Relaxed structures from a DFT study of Al substituting for Si at the Σ9 (221)[1-10] symmetric tilt grain boundary in fluorite CoSi2

They can include metastable forms and reference structures, such as a clean host or a free molecule. Learned potentials proposed many of the starting structures, and made any amorphous part.

A periodic cell (AlCo84Si167), relaxed in r2SCAN with the first 42 atoms held:
252
Lattice="11.276 0 0 0 11.276 0 0 0 24.9794" pbc="T T T"
Si 0.94 6.16 0.242
Si 4.698 6.16 0.242
Si 8.457 6.16 0.242
Co 2.819 4.987 0.597
Co 6.578 4.987 0.597
Co 10.336 4.987 0.597
Si 0.94 3.656 0.816
Si 4.698 3.656 0.816
Si 8.457 3.656 0.816
Si 2.819 9.243 1.074
Si 6.578 9.243 1.074
Si 10.336 9.243 1.074
Co 0.94 8.095 1.354
Co 4.698 8.095 1.354
Co 8.457 8.095 1.354
Si 2.819 6.859 1.876
Si 6.578 6.859 1.876
Si 10.336 6.859 1.876
Si 0.94 1.265 1.994
Si 4.698 1.265 1.994
Si 8.457 1.265 1.994
Si 0.94 6.903 22.986
Si 4.698 6.903 22.986
Si 8.457 6.903 22.986
Si 2.819 1.221 23.104
Si 6.578 1.221 23.104
Si 10.336 1.221 23.104
Co 0.94 2.457 23.626
Co 4.698 2.457 23.626
Co 8.457 2.457 23.626
Si 2.819 3.605 23.905
Si 6.578 3.605 23.905
Si 10.336 3.605 23.905
Si 0.94 9.294 24.164
Si 4.698 9.294 24.164
Si 8.457 9.294 24.164
Co 2.819 10.625 24.382
Co 6.578 10.625 24.382
Co 10.336 10.625 24.382
Si 0.94 0.522 24.738
Si 4.698 0.522 24.738
Si 8.457 0.522 24.738
Co 2.82 0.002 2.101
Co 6.578 0.003 2.104
Co 10.338 0.003 2.104
Si 2.819 4.386 2.747
Si 6.579 4.385 2.749
Si 10.336 4.385 2.749
Si 0.94 9.984 2.715
Si 4.699 9.984 2.715
Si 8.458 9.985 2.714
Co 0.94 3.136 3.108
Co 4.699 3.136 3.108
Co 8.458 3.136 3.112
Si 2.82 1.873 3.567
Si 6.579 1.872 3.575
Si 10.337 1.872 3.575
Si 0.94 7.503 3.615
Si 4.7 7.503 3.615
Si 8.458 7.505 3.615
Co 2.82 6.271 4.071
Co 6.581 6.271 4.071
Co 10.335 6.271 4.071
Si 2.822 10.662 4.408
Si 6.58 10.666 4.412
Si 10.34 10.666 4.412
Si 0.94 5.009 4.488
Si 4.701 5.009 4.488
Si 8.459 5.006 4.499
Co 0.943 9.416 4.883
Co 4.702 9.416 4.883
Co 8.461 9.419 4.881
Si 0.943 2.527 5.353
Si 4.706 2.527 5.353
Si 8.462 2.527 5.36
Si 2.823 8.158 5.384
Si 6.583 8.159 5.383
Si 10.339 8.158 5.383
Co 2.825 1.258 5.75
Co 6.583 1.26 5.766
Co 10.342 1.26 5.766
Si 0.948 0.007 6.224
Si 4.703 0.007 6.224
Si 8.463 0.009 6.223
Si 2.826 5.646 6.266
Si 6.59 5.645 6.266
Si 10.337 5.645 6.266
Co 0.94 4.393 6.707
Co 4.711 4.393 6.707
Co 8.464 4.385 6.725
Si 2.826 3.13 7.085
Si 6.585 3.119 7.127
Si 10.344 3.119 7.127
Si 0.946 8.773 7.101
Si 4.708 8.773 7.101
Si 8.465 8.775 7.097
Co 2.827 7.518 7.601
Co 6.591 7.517 7.599
Co 10.34 7.517 7.599
Si 2.83 0.639 7.98
Si 6.584 0.642 7.994
Si 10.352 0.642 7.994
Si 0.945 6.267 8.059
Si 4.711 6.267 8.059
Si 8.466 6.261 8.072
Co 0.954 10.653 8.425
Co 4.707 10.653 8.425
Co 8.469 10.654 8.419
Si 0.941 3.776 8.893
Si 4.719 3.776 8.893
Si 8.468 3.772 8.913
Si 2.831 9.421 8.885
Si 6.588 9.421 8.879
Si 10.35 9.421 8.88
Co 2.831 2.536 9.296
Co 6.589 2.509 9.378
Co 10.348 2.508 9.378
Si 8.469 1.264 9.736
Si 0.969 1.272 9.759
Si 4.693 1.272 9.758
Si 2.831 6.943 9.768
Si 6.595 6.942 9.766
Si 10.342 6.942 9.766
Co 0.938 5.657 10.347
Co 4.722 5.657 10.346
Si 2.83 4.42 10.429
Co 8.468 5.644 10.377
Si 6.587 4.387 10.483
Si 10.35 4.386 10.483
Si 0.954 10.052 10.621
Si 4.712 10.052 10.621
Si 8.471 10.055 10.616
Co 6.595 8.818 11.144
Co 10.349 8.818 11.144
Co 2.834 8.814 11.153
Si 0.953 7.665 11.42
Si 4.715 7.665 11.42
Si 8.472 7.669 11.422
Si 6.585 1.997 11.68
Si 10.357 1.997 11.68
Al 2.833 2.089 11.683
Co 0.919 0.632 11.913
Co 4.746 0.632 11.912
Co 8.47 0.664 11.884
Si 2.833 10.771 12.245
Si 6.615 10.751 12.256
Si 10.327 10.751 12.256
Si 2.839 5.032 12.72
Si 6.605 5.088 12.733
Si 10.349 5.088 12.733
Co 0.964 6.248 13.07
Co 4.711 6.247 13.07
Co 8.476 6.273 13.084
Si 2.837 7.575 13.304
Si 6.586 7.592 13.304
Si 10.363 7.592 13.304
Si 0.966 2.02 13.59
Si 4.708 2.02 13.589
Si 8.475 2.025 13.572
Co 6.597 3.168 13.865
Co 10.352 3.168 13.865
Co 2.836 3.178 13.964
Si 0.95 4.404 14.387
Si 4.721 4.403 14.387
Si 8.473 4.404 14.372
Si 2.835 9.982 14.468
Si 6.591 9.99 14.481
Si 10.355 9.991 14.481
Co 0.956 11.248 14.602
Co 4.713 11.248 14.601
Co 8.472 11.254 14.576
Si 2.833 1.262 15.235
Si 6.591 1.274 15.21
Si 10.352 1.274 15.21
Si 0.954 6.871 15.226
Si 4.715 6.871 15.225
Si 8.473 6.878 15.234
Co 2.834 8.116 15.592
Co 6.59 8.122 15.596
Co 10.353 8.122 15.596
Si 6.593 3.768 16.118
Si 10.35 3.768 16.118
Si 0.957 9.384 16.066
Si 4.708 9.384 16.066
Si 8.471 9.389 16.06
Si 2.833 3.776 16.165
Co 0.947 5.006 16.582
Co 4.718 5.006 16.582
Co 8.47 5.002 16.569
Si 0.951 0.598 16.909
Si 4.711 0.598 16.909
Si 8.469 0.6 16.897
Si 2.832 6.265 16.999
Si 6.593 6.266 16.998
Si 10.345 6.266 16.998
Co 2.83 1.844 17.401
Co 6.59 1.849 17.377
Co 10.346 1.849 17.378
Si 2.829 8.737 17.842
Si 6.588 8.739 17.843
Si 10.347 8.739 17.843
Si 0.947 3.111 17.887
Si 4.711 3.111 17.887
Si 8.467 3.113 17.882
Co 8.466 10.007 18.248
Co 0.948 10.002 18.255
Co 4.707 10.002 18.255
Si 2.827 11.25 18.722
Si 6.586 11.258 18.715
Si 10.344 11.258 18.715
Si 0.947 5.639 18.77
Si 4.708 5.639 18.77
Si 8.466 5.637 18.762
Co 2.827 6.89 19.221
Co 6.587 6.892 19.221
Co 10.342 6.892 19.221
Si 2.825 2.51 19.606
Si 6.585 2.507 19.593
Si 10.342 2.507 19.593
Si 0.945 8.155 19.627
Si 4.705 8.155 19.627
Si 8.463 8.159 19.625
Co 0.944 3.768 20.1
Co 4.705 3.768 20.1
Co 8.463 3.768 20.097
Si 0.943 10.634 20.478
Si 4.703 10.634 20.478
Si 8.461 10.635 20.474
Si 2.823 5.019 20.573
Si 6.583 5.02 20.571
Si 10.339 5.02 20.571
Co 2.822 0.621 20.911
Co 6.581 0.623 20.907
Co 10.339 0.623 20.907
Si 0.941 1.854 21.367
Si 4.701 1.854 21.367
Si 8.459 1.855 21.366
Si 2.822 7.506 21.407
Si 6.581 7.507 21.407
Si 10.339 7.507 21.407
Co 0.941 8.771 21.871
Co 4.701 8.771 21.871
Co 8.459 8.772 21.87
Si 2.82 10.016 22.235
Si 6.579 10.018 22.234
Si 10.337 10.018 22.234
Si 0.941 4.344 22.265
Si 4.701 4.344 22.265
Si 8.459 4.343 22.264
Co 2.82 5.64 22.877
Co 6.579 5.64 22.877
Co 10.337 5.64 22.877

A periodic cell (AlCo84Si167), relaxed in r2SCAN with the first 42 atoms held:
252
Lattice="11.276 0 0 0 11.276 0 0 0 24.9794" pbc="T T T"
Si 0.94 6.16 0.242
Si 4.698 6.16 0.242
Si 8.457 6.16 0.242
Co 2.819 4.987 0.597
Co 6.578 4.987 0.597
Co 10.336 4.987 0.597
Si 0.94 3.656 0.816
Si 4.698 3.656 0.816
Si 8.457 3.656 0.816
Si 2.819 9.243 1.074
Si 6.578 9.243 1.074
Si 10.336 9.243 1.074
Co 0.94 8.095 1.354
Co 4.698 8.095 1.354
Co 8.457 8.095 1.354
Si 2.819 6.859 1.876
Si 6.578 6.859 1.876
Si 10.336 6.859 1.876
Si 0.94 1.265 1.994
Si 4.698 1.265 1.994
Si 8.457 1.265 1.994
Si 0.94 6.903 22.986
Si 4.698 6.903 22.986
Si 8.457 6.903 22.986
Si 2.819 1.221 23.104
Si 6.578 1.221 23.104
Si 10.336 1.221 23.104
Co 0.94 2.457 23.626
Co 4.698 2.457 23.626
Co 8.457 2.457 23.626
Si 2.819 3.605 23.905
Si 6.578 3.605 23.905
Si 10.336 3.605 23.905
Si 0.94 9.294 24.164
Si 4.698 9.294 24.164
Si 8.457 9.294 24.164
Co 2.819 10.625 24.382
Co 6.578 10.625 24.382
Co 10.336 10.625 24.382
Si 0.94 0.522 24.738
Si 4.698 0.522 24.738
Si 8.457 0.522 24.738
Co 2.82 0.001 2.105
Co 6.579 0.001 2.105
Co 10.338 0.001 2.106
Si 2.822 4.382 2.747
Si 6.578 4.381 2.749
Si 10.335 4.382 2.747
Si 0.941 9.982 2.718
Si 4.7 9.982 2.718
Si 8.458 9.982 2.718
Co 0.941 3.133 3.101
Co 4.699 3.134 3.113
Co 8.458 3.134 3.113
Si 2.82 1.868 3.575
Si 6.579 1.869 3.576
Si 10.339 1.868 3.575
Si 0.941 7.499 3.614
Si 4.703 7.499 3.614
Si 8.455 7.499 3.614
Co 2.825 6.269 4.068
Co 6.579 6.264 4.072
Co 10.334 6.269 4.067
Si 2.823 10.658 4.413
Si 6.582 10.66 4.413
Si 10.34 10.658 4.413
Si 0.941 5.008 4.467
Si 4.701 5.001 4.502
Si 8.459 5.001 4.502
Co 0.944 9.408 4.886
Co 4.704 9.409 4.885
Co 8.46 9.409 4.885
Si 0.946 2.518 5.35
Si 4.703 2.522 5.362
Si 8.465 2.522 5.362
Si 2.825 8.148 5.391
Si 6.582 8.147 5.39
Si 10.34 8.148 5.39
Co 2.825 1.252 5.764
Co 6.584 1.256 5.765
Co 10.343 1.252 5.764
Si 0.946 0 6.222
Si 4.705 0 6.222
Si 8.463 0 6.222
Si 2.831 5.633 6.265
Si 6.585 5.628 6.266
Si 10.339 5.633 6.264
Co 0.947 4.396 6.655
Co 4.708 4.378 6.728
Co 8.462 4.378 6.727
Si 2.823 3.11 7.137
Si 6.585 3.11 7.134
Si 10.348 3.11 7.137
Si 0.949 8.754 7.102
Si 4.708 8.752 7.099
Si 8.466 8.752 7.1
Co 2.83 7.497 7.608
Co 6.587 7.491 7.606
Co 10.344 7.497 7.608
Si 2.835 0.624 7.989
Si 6.59 0.629 7.988
Si 10.344 0.624 7.989
Si 0.95 6.243 8.079
Si 4.705 6.245 8.082
Si 8.469 6.245 8.082
Co 0.952 10.638 8.415
Co 4.717 10.634 8.415
Co 8.463 10.634 8.415
Al 0.952 3.751 8.906
Si 4.713 3.761 8.918
Si 8.467 3.761 8.918
Si 2.833 9.409 8.872
Si 6.59 9.401 8.874
Si 10.347 9.409 8.872
Co 2.881 2.459 9.4
Co 6.59 2.498 9.383
Co 10.299 2.459 9.4
Si 0.953 1.247 9.748
Si 4.737 1.228 9.749
Si 8.444 1.228 9.748
Si 2.824 6.922 9.778
Si 6.59 6.92 9.775
Si 10.356 6.923 9.777
Co 4.707 5.63 10.391
Co 8.474 5.63 10.391
Si 2.835 4.354 10.504
Si 6.591 4.369 10.5
Si 10.346 4.353 10.504
Co 0.952 5.659 10.45
Si 4.716 10.044 10.615
Si 8.469 10.044 10.614
Si 0.954 10.053 10.612
Co 2.835 8.82 11.131
Co 6.593 8.809 11.133
Co 10.35 8.82 11.131
Si 0.955 7.689 11.434
Si 4.711 7.666 11.413
Si 8.475 7.666 11.413
Si 2.835 1.965 11.684
Si 6.592 1.971 11.677
Si 10.349 1.965 11.684
Co 0.955 0.636 11.905
Co 4.719 0.635 11.902
Co 8.466 0.635 11.901
Si 2.837 10.744 12.255
Si 6.594 10.737 12.255
Si 10.35 10.743 12.255
Si 2.828 5.13 12.724
Si 6.596 5.121 12.733
Si 10.365 5.13 12.724
Co 0.958 6.309 13.108
Co 4.715 6.295 13.092
Co 8.477 6.295 13.092
Si 2.84 7.633 13.312
Si 6.595 7.624 13.308
Si 10.349 7.633 13.312
Si 0.957 2.035 13.562
Si 4.715 2.033 13.563
Si 8.475 2.033 13.563
Co 2.834 3.187 13.836
Co 6.594 3.183 13.843
Co 10.354 3.187 13.835
Si 0.955 4.423 14.365
Si 4.712 4.419 14.362
Si 8.473 4.419 14.363
Si 2.833 10.018 14.494
Si 6.59 10.017 14.494
Si 10.349 10.018 14.494
Co 0.952 0.004 14.603
Co 4.71 0.004 14.605
Co 8.469 0.003 14.605
Si 2.831 1.301 15.208
Si 6.59 1.298 15.21
Si 10.349 1.301 15.208
Si 4.713 6.897 15.241
Si 8.471 6.897 15.242
Si 0.954 6.899 15.254
Co 2.834 8.145 15.608
Co 6.59 8.143 15.604
Co 10.347 8.146 15.608
Si 2.832 3.78 16.102
Si 6.591 3.78 16.103
Si 10.35 3.78 16.102
Si 0.951 9.409 16.07
Si 4.711 9.409 16.071
Si 8.467 9.409 16.071
Co 0.952 5.01 16.567
Co 4.71 5.011 16.562
Co 8.47 5.011 16.562
Si 0.95 0.618 16.905
Si 4.709 0.618 16.907
Si 8.468 0.618 16.907
Si 2.831 6.275 16.995
Si 6.589 6.274 16.993
Si 10.347 6.275 16.995
Co 2.829 1.869 17.376
Co 6.587 1.869 17.377
Co 10.346 1.869 17.376
Si 0.949 3.126 17.881
Si 4.707 3.127 17.88
Si 8.466 3.127 17.88
Si 2.828 8.754 17.853
Si 6.587 8.753 17.85
Si 10.345 8.754 17.853
Co 0.947 10.021 18.257
Co 4.707 10.02 18.258
Co 8.464 10.02 18.258
Si 2.826 -0.001 18.713
Si 6.585 -0.001 18.714
Si 10.343 -0.001 18.713
Si 0.947 5.644 18.761
Si 4.706 5.644 18.758
Si 8.465 5.644 18.758
Co 2.826 6.898 19.218
Co 6.584 6.897 19.217
Co 10.343 6.898 19.218
Si 2.825 2.516 19.593
Si 6.583 2.516 19.593
Si 10.342 2.516 19.592
Si 0.945 8.165 19.625
Si 4.704 8.165 19.625
Si 8.462 8.165 19.625
Co 0.944 3.775 20.098
Co 4.703 3.776 20.097
Co 8.462 3.776 20.097
Si 0.943 10.642 20.48
Si 4.702 10.642 20.48
Si 8.46 10.642 20.48
Si 2.823 5.026 20.57
Si 6.581 5.026 20.569
Si 10.34 5.026 20.57
Co 2.821 0.63 20.907
Co 6.58 0.63 20.908
Co 10.339 0.63 20.907
Si 0.941 1.861 21.365
Si 4.7 1.861 21.365
Si 8.459 1.861 21.365
Si 2.821 7.509 21.406
Si 6.58 7.509 21.405
Si 10.339 7.509 21.406
Co 0.941 8.774 21.87
Co 4.7 8.774 21.87
Co 8.458 8.774 21.87
Si 2.82 10.022 22.232
Si 6.578 10.022 22.232
Si 10.337 10.022 22.232
Si 0.942 4.345 22.264
Si 4.7 4.346 22.264
Si 8.459 4.346 22.264
Co 2.82 5.641 22.878
Co 6.578 5.641 22.876
Co 10.337 5.641 22.878

A periodic cell (AlCo84Si167), relaxed in r2SCAN with the first 42 atoms held:
252
Lattice="11.276 0 0 0 11.276 0 0 0 24.9794" pbc="T T T"
Si 0.94 6.16 0.242
Si 4.698 6.16 0.242
Si 8.457 6.16 0.242
Co 2.819 4.987 0.597
Co 6.578 4.987 0.597
Co 10.336 4.987 0.597
Si 0.94 3.656 0.816
Si 4.698 3.656 0.816
Si 8.457 3.656 0.816
Si 2.819 9.243 1.074
Si 6.578 9.243 1.074
Si 10.336 9.243 1.074
Co 0.94 8.095 1.354
Co 4.698 8.095 1.354
Co 8.457 8.095 1.354
Si 2.819 6.859 1.876
Si 6.578 6.859 1.876
Si 10.336 6.859 1.876
Si 0.94 1.265 1.994
Si 4.698 1.265 1.994
Si 8.457 1.265 1.994
Si 0.94 6.903 22.986
Si 4.698 6.903 22.986
Si 8.457 6.903 22.986
Si 2.819 1.221 23.104
Si 6.578 1.221 23.104
Si 10.336 1.221 23.104
Co 0.94 2.457 23.626
Co 4.698 2.457 23.626
Co 8.457 2.457 23.626
Si 2.819 3.605 23.905
Si 6.578 3.605 23.905
Si 10.336 3.605 23.905
Si 0.94 9.294 24.164
Si 4.698 9.294 24.164
Si 8.457 9.294 24.164
Co 2.819 10.625 24.382
Co 6.578 10.625 24.382
Co 10.336 10.625 24.382
Si 0.94 0.522 24.738
Si 4.698 0.522 24.738
Si 8.457 0.522 24.738
Co 2.82 0.001 2.104
Co 6.58 0.003 2.101
Co 10.336 0.003 2.1
Si 2.82 4.379 2.747
Si 6.578 4.382 2.749
Si 10.338 4.382 2.749
Si 0.939 9.984 2.712
Si 4.701 9.984 2.712
Si 8.458 9.982 2.715
Co 0.941 3.134 3.112
Co 4.699 3.134 3.112
Co 8.458 3.135 3.11
Si 2.82 1.869 3.576
Si 6.579 1.869 3.573
Si 10.338 1.869 3.573
Si 0.94 7.496 3.614
Si 4.701 7.496 3.614
Si 8.458 7.495 3.615
Co 2.821 6.262 4.068
Co 6.579 6.264 4.073
Co 10.338 6.264 4.073
Si 2.822 10.66 4.41
Si 6.584 10.66 4.408
Si 10.337 10.66 4.407
Si 0.942 4.999 4.503
Si 4.7 4.999 4.503
Si 8.459 5.002 4.499
Co 0.939 9.414 4.876
Co 4.707 9.414 4.876
Co 8.461 9.408 4.882
Si 0.945 2.52 5.359
Si 4.704 2.52 5.359
Si 8.462 2.522 5.357
Si 6.582 8.149 5.388
Si 10.341 8.149 5.388
Si 2.823 8.161 5.361
Co 2.825 1.254 5.765
Co 6.585 1.253 5.76
Co 10.341 1.253 5.76
Si 0.945 0 6.22
Si 4.705 0 6.22
Si 8.463 11.274 6.219
Si 2.825 5.621 6.264
Si 6.582 5.631 6.269
Si 10.345 5.631 6.269
Co 0.944 4.372 6.731
Co 4.708 4.372 6.731
Co 8.463 4.378 6.723
Si 2.826 3.109 7.132
Si 6.586 3.105 7.129
Si 10.342 3.106 7.129
Si 0.948 8.76 7.095
Si 4.707 8.76 7.095
Si 8.465 8.754 7.098
Co 2.828 7.509 7.543
Co 6.587 7.497 7.605
Co 10.345 7.497 7.605
Si 2.83 0.629 7.991
Si 6.589 0.623 7.983
Si 10.347 0.623 7.983
Si 0.951 6.247 8.084
Si 4.706 6.247 8.083
Si 8.466 6.248 8.079
Co 0.952 10.642 8.415
Co 4.71 10.642 8.416
Co 8.469 10.635 8.412
Si 0.943 3.765 8.925
Si 4.718 3.765 8.925
Si 8.468 3.757 8.905
Si 2.831 9.401 8.88
Si 6.587 9.408 8.874
Si 10.351 9.409 8.874
Co 2.831 2.503 9.375
Co 6.597 2.484 9.372
Co 10.341 2.484 9.372
Si 8.469 1.236 9.74
Si 0.953 1.251 9.735
Si 4.71 1.251 9.735
Al 2.831 6.917 9.787
Si 6.587 6.928 9.774
Si 10.351 6.927 9.774
Co 0.895 5.598 10.442
Co 4.766 5.599 10.442
Co 8.468 5.628 10.386
Si 6.617 4.339 10.496
Si 10.321 4.34 10.496
Si 2.831 4.369 10.5
Si 8.47 10.049 10.613
Si 0.954 10.059 10.618
Si 4.711 10.058 10.618
Co 6.592 8.819 11.133
Co 10.349 8.819 11.132
Co 2.833 8.859 11.189
Si 0.953 7.678 11.428
Si 4.713 7.678 11.428
Si 8.471 7.667 11.411
Si 2.833 1.995 11.679
Si 6.599 1.976 11.678
Si 10.341 1.976 11.678
Co 8.47 0.641 11.897
Co 0.95 0.664 11.89
Co 4.714 0.663 11.891
Si 6.587 10.752 12.247
Si 10.356 10.752 12.247
Si 2.833 10.788 12.268
Si 2.84 5.121 12.732
Si 6.583 5.119 12.715
Si 10.371 5.119 12.714
Co 0.962 6.293 13.099
Co 4.716 6.293 13.1
Co 8.476 6.282 13.079
Si 2.837 7.625 13.32
Si 6.598 7.62 13.307
Si 10.352 7.62 13.306
Si 0.96 2.04 13.565
Si 4.714 2.04 13.565
Si 8.475 2.031 13.564
Co 2.837 3.19 13.85
Co 6.596 3.184 13.84
Co 10.353 3.184 13.84
Si 0.953 4.42 14.37
Si 4.717 4.42 14.37
Si 8.473 4.418 14.361
Si 2.834 10.005 14.487
Si 6.592 10.015 14.483
Si 10.351 10.015 14.483
Co 0.958 0.001 14.589
Co 4.707 0.001 14.59
Co 8.47 0.001 14.604
Si 2.833 1.299 15.208
Si 6.591 1.296 15.206
Si 10.351 1.296 15.205
Si 0.956 6.896 15.245
Si 4.713 6.896 15.246
Si 8.472 6.894 15.23
Co 2.833 8.144 15.615
Co 6.593 8.144 15.601
Co 10.349 8.144 15.6
Si 2.833 3.781 16.109
Si 6.593 3.779 16.102
Si 10.35 3.779 16.102
Si 0.951 9.409 16.066
Si 4.713 9.409 16.066
Si 8.47 9.408 16.066
Co 0.952 5.01 16.568
Co 4.713 5.01 16.568
Co 8.47 5.011 16.561
Si 0.952 0.616 16.9
Si 4.71 0.616 16.901
Si 8.469 0.616 16.904
Si 2.831 6.273 16.997
Si 6.592 6.276 16.991
Si 10.347 6.276 16.991
Co 2.829 1.865 17.376
Co 6.587 1.866 17.374
Co 10.348 1.866 17.374
Si 6.588 8.752 17.847
Si 10.345 8.752 17.847
Si 0.95 3.125 17.881
Si 4.708 3.124 17.881
Si 8.467 3.126 17.877
Si 2.829 8.754 17.855
Co 0.947 10.021 18.254
Co 4.708 10.021 18.255
Co 8.465 10.019 18.255
Si 2.827 11.273 18.712
Si 6.586 11.274 18.712
Si 10.343 11.274 18.712
Si 0.948 5.644 18.761
Si 4.707 5.644 18.761
Si 8.465 5.644 18.757
Co 2.826 6.897 19.22
Co 6.585 6.897 19.216
Co 10.343 6.898 19.216
Si 2.825 2.515 19.592
Si 6.584 2.514 19.59
Si 10.342 2.514 19.59
Si 0.945 8.165 19.623
Si 4.705 8.165 19.623
Si 8.463 8.165 19.623
Co 0.945 3.774 20.097
Co 4.704 3.774 20.097
Co 8.462 3.775 20.094
Si 0.943 10.642 20.479
Si 4.702 10.642 20.479
Si 8.461 10.642 20.479
Si 2.823 5.024 20.569
Si 6.582 5.025 20.568
Si 10.34 5.025 20.568
Co 2.822 0.628 20.907
Co 6.581 0.629 20.907
Co 10.339 0.629 20.907
Si 0.941 1.86 21.365
Si 4.7 1.86 21.365
Si 8.459 1.861 21.364
Si 2.821 7.51 21.407
Si 6.58 7.509 21.405
Si 10.339 7.509 21.405
Co 0.941 8.774 21.87
Co 4.7 8.774 21.87
Co 8.459 8.774 21.869
Si 2.82 10.021 22.233
Si 6.579 10.021 22.232
Si 10.337 10.021 22.232
Si 0.941 4.345 22.264
Si 4.7 4.345 22.264
Si 8.459 4.345 22.262
Co 2.82 5.64 22.876
Co 6.579 5.641 22.875
Co 10.337 5.64 22.875
